Relaxed structures: Fm-3m Al(100) on Pm-3m YbIn(100)

9 cells of Al(100) on 5 of YbIn(100), with [01-1] along [012]; the film is strained by −0.9% and −0.9% in the plane and +1.1% along its normal. The learned potential PET-MAD placed the film on the substrate, for up to three pairs of terminations. DFT then relaxed up to 6 Å on each side of the interface, with the rest of the substrate held and the rest of the film rigid, and the same atoms of each slab alone.

The interface (Al54In20Yb20), relaxed in r2SCAN+rVV10:
94
Lattice="3.7409 7.4818 0 -7.4818 3.7409 0 0 0 40.32" pbc="T T F"
Yb -7.48 3.739 7.135
Yb -3.739 3.739 7.135
Yb 0.002 3.739 7.135
Yb -3.739 7.48 7.135
Yb 0.002 7.48 7.135
In -1.869 1.871 9
In -5.61 5.612 9
In -1.869 5.612 9
In 1.872 5.612 9
In -1.869 9.353 9
Yb -3.741 3.738 11.011
Yb 0 3.738 11.011
Yb -3.741 7.479 11.011
Yb 0 7.479 11.011
Yb -3.741 11.22 11.011
In -1.871 1.871 12.961
In -5.611 5.611 12.961
In -1.87 5.611 12.961
In 1.871 5.611 12.961
In -1.871 9.352 12.961
Yb 0 0 14.832
Yb -3.741 3.741 14.832
Yb 0 3.741 14.832
Yb -3.741 7.482 14.832
Yb 0 7.482 14.832
In -1.842 1.891 16.673
In -5.611 5.612 16.695
In -1.901 5.591 16.674
In 1.891 5.581 16.673
In -1.891 9.381 16.674
Yb -0.001 7.481 18.42
Yb -0.029 3.699 18.675
Yb -3.713 3.783 18.676
Yb -3.785 7.509 18.677
Yb -3.7 11.193 18.671
In -1.994 1.621 20.561
In 1.622 5.736 20.563
In -1.745 5.86 20.566
In -1.624 9.229 20.563
In -5.617 5.605 20.73
Al -0.057 1.313 22.846
Al -5.07 3.678 22.845
Al 1.32 3.783 22.844
Al -3.693 6.146 22.843
Al -0.003 7.468 22.792
Al -2.559 2.532 23.04
Al -1.194 4.921 23.038
Al 2.543 6.282 23.042
Al -2.549 8.657 23.037
Al -0.604 3.078 24.913
Al -3.147 4.379 24.912
Al -5.616 5.599 24.88
Al 0.632 5.609 24.916
Al -1.865 6.831 24.916
Al -4.395 8.068 24.912
Al 1.856 8.107 24.917
Al -0.643 9.329 24.916
Al -3.094 10.611 24.913
Al -0.004 1.232 26.864
Al -2.497 2.491 26.865
Al -4.99 3.729 26.864
Al 1.24 3.728 26.864
Al -1.254 4.965 26.865
Al -3.746 6.224 26.864
Al 2.499 6.22 26.865
Al -0.005 7.469 26.853
Al -2.509 8.718 26.865
Al -0.628 3.105 28.869
Al -3.122 4.352 28.869
Al -5.616 5.598 28.869
Al 0.619 5.599 28.869
Al -1.875 6.846 28.869
Al -4.369 8.092 28.869
Al 1.866 8.092 28.869
Al -0.628 9.339 28.869
Al -3.122 10.586 28.869
Al -0.005 1.234 30.897
Al -2.499 2.481 30.897
Al -4.993 3.728 30.897
Al 1.242 3.728 30.897
Al -1.252 4.975 30.897
Al -3.746 6.222 30.897
Al 2.489 6.222 30.897
Al -0.005 7.469 30.897
Al -2.499 8.716 30.897
Al -0.627 3.103 32.94
Al -3.121 4.35 32.94
Al -5.615 5.597 32.94
Al 0.619 5.597 32.94
Al -1.875 6.844 32.94
Al -4.368 8.091 32.94
Al 1.866 8.091 32.94
Al -0.628 9.338 32.94
Al -3.121 10.585 32.94

The strained slab of Fm-3m Al(100) alone (Al54), relaxed in r2SCAN+rVV10:
54
Lattice="3.7409 7.4818 0 -7.4818 3.7409 0 0 0 24" pbc="T T F"
Al -0.005 1.234 7.116
Al -2.499 2.481 7.116
Al -4.993 3.728 7.116
Al 1.242 3.728 7.116
Al -1.252 4.974 7.116
Al -3.746 6.221 7.116
Al 2.489 6.222 7.116
Al -0.005 7.469 7.116
Al -2.499 8.716 7.116
Al -0.629 3.104 9.079
Al -3.123 4.351 9.079
Al -5.617 5.598 9.079
Al 0.618 5.598 9.079
Al -1.876 6.845 9.079
Al -4.37 8.092 9.079
Al 1.865 8.092 9.079
Al -0.629 9.339 9.079
Al -3.123 10.586 9.079
Al -0.005 1.234 10.993
Al -2.499 2.481 10.993
Al -4.993 3.728 10.993
Al 1.242 3.728 10.993
Al -1.252 4.975 10.993
Al -3.746 6.222 10.993
Al 2.489 6.222 10.993
Al -0.005 7.469 10.993
Al -2.499 8.716 10.993
Al -0.629 3.104 13.015
Al -3.123 4.351 13.015
Al -5.617 5.598 13.015
Al 0.618 5.598 13.015
Al -1.876 6.845 13.015
Al -4.37 8.092 13.015
Al 1.865 8.092 13.015
Al -0.629 9.339 13.015
Al -3.123 10.586 13.015
Al -0.006 1.234 15.043
Al -2.5 2.481 15.043
Al -4.994 3.728 15.043
Al 1.241 3.728 15.043
Al -1.253 4.975 15.043
Al -3.747 6.222 15.043
Al 2.487 6.222 15.043
Al -0.006 7.469 15.043
Al -2.5 8.716 15.043
Al -0.628 3.103 17.086
Al -3.122 4.35 17.086
Al -5.616 5.597 17.086
Al 0.619 5.597 17.086
Al -1.875 6.844 17.086
Al -4.369 8.091 17.086
Al 1.865 8.091 17.086
Al -0.628 9.338 17.086
Al -3.122 10.585 17.086

The interface (Al54In20Yb20), relaxed in r2SCAN+rVV10:
94
Lattice="3.7409 7.4818 0 -7.4818 3.7409 0 0 0 40.32" pbc="T T F"
In -1.868 1.869 6.961
In -5.609 5.61 6.961
In -1.868 5.61 6.961
In 1.873 5.61 6.961
In -1.868 9.351 6.961
Yb -7.477 3.741 8.841
Yb -3.736 3.741 8.841
Yb 0.005 3.741 8.841
Yb -3.736 7.482 8.841
Yb 0.005 7.482 8.841
In -1.868 1.87 10.735
In -5.609 5.611 10.735
In -1.868 5.611 10.735
In 1.873 5.611 10.735
In -1.868 9.352 10.735
Yb 0 0 12.731
Yb -3.741 3.741 12.731
Yb 0 3.741 12.731
Yb -3.741 7.482 12.731
Yb 0 7.482 12.731
In -1.871 1.871 14.602
In -5.611 5.611 14.602
In -1.87 5.611 14.602
In 1.871 5.611 14.602
In -1.871 9.352 14.602
Yb -3.74 3.743 16.372
Yb -0.013 0.024 16.489
Yb 0.016 3.718 16.494
Yb -3.72 7.5 16.494
Yb -0.026 7.469 16.488
In -1.975 1.928 18.361
In -5.503 5.549 18.372
In -1.932 5.51 18.366
In 1.866 5.623 18.357
In -1.81 9.462 18.367
Yb -0.215 0.146 20.269
Yb 0.221 3.612 20.278
Yb -3.725 3.731 20.318
Yb -0.15 7.269 20.278
Yb -3.614 7.709 20.27
Al -1.301 2.547 22.774
Al -6.225 5.036 22.765
Al -2.513 6.256 22.783
Al -1.263 8.815 22.753
Al -0.028 5.093 22.936
Al -5.065 7.522 22.942
Al 1.284 7.542 22.944
Al -3.752 9.966 22.951
Al -3.764 3.794 23.197
Al -0.614 0.688 24.894
Al -3.118 1.889 24.938
Al -5.665 3.146 24.938
Al 0.571 3.156 24.892
Al -1.858 4.439 24.938
Al -4.41 5.697 24.938
Al 1.848 5.661 24.929
Al -0.655 6.94 24.892
Al -3.123 8.126 24.895
Al -1.266 2.546 26.867
Al -3.762 3.793 26.865
Al -6.259 5.04 26.867
Al -0.017 5.045 26.863
Al -2.515 6.289 26.867
Al -5.014 7.538 26.864
Al 1.23 7.529 26.864
Al -1.269 8.778 26.867
Al -3.767 10.023 26.864
Al -0.645 0.676 28.87
Al -3.139 1.923 28.87
Al -5.633 3.17 28.87
Al 0.602 3.17 28.87
Al -1.892 4.417 28.87
Al -4.386 5.664 28.87
Al 1.849 5.664 28.87
Al -0.645 6.911 28.87
Al -3.139 8.158 28.87
Al -1.269 2.547 30.898
Al -3.763 3.794 30.898
Al -6.257 5.04 30.898
Al -0.022 5.041 30.898
Al -2.516 6.288 30.898
Al -5.01 7.535 30.898
Al 1.224 7.535 30.898
Al -1.269 8.781 30.898
Al -3.763 10.028 30.898
Al -0.644 0.674 32.941
Al -3.139 1.921 32.941
Al -5.632 3.168 32.941
Al 0.602 3.168 32.941
Al -1.891 4.415 32.941
Al -4.386 5.662 32.941
Al 1.849 5.662 32.941
Al -0.645 6.909 32.941
Al -3.139 8.156 32.941
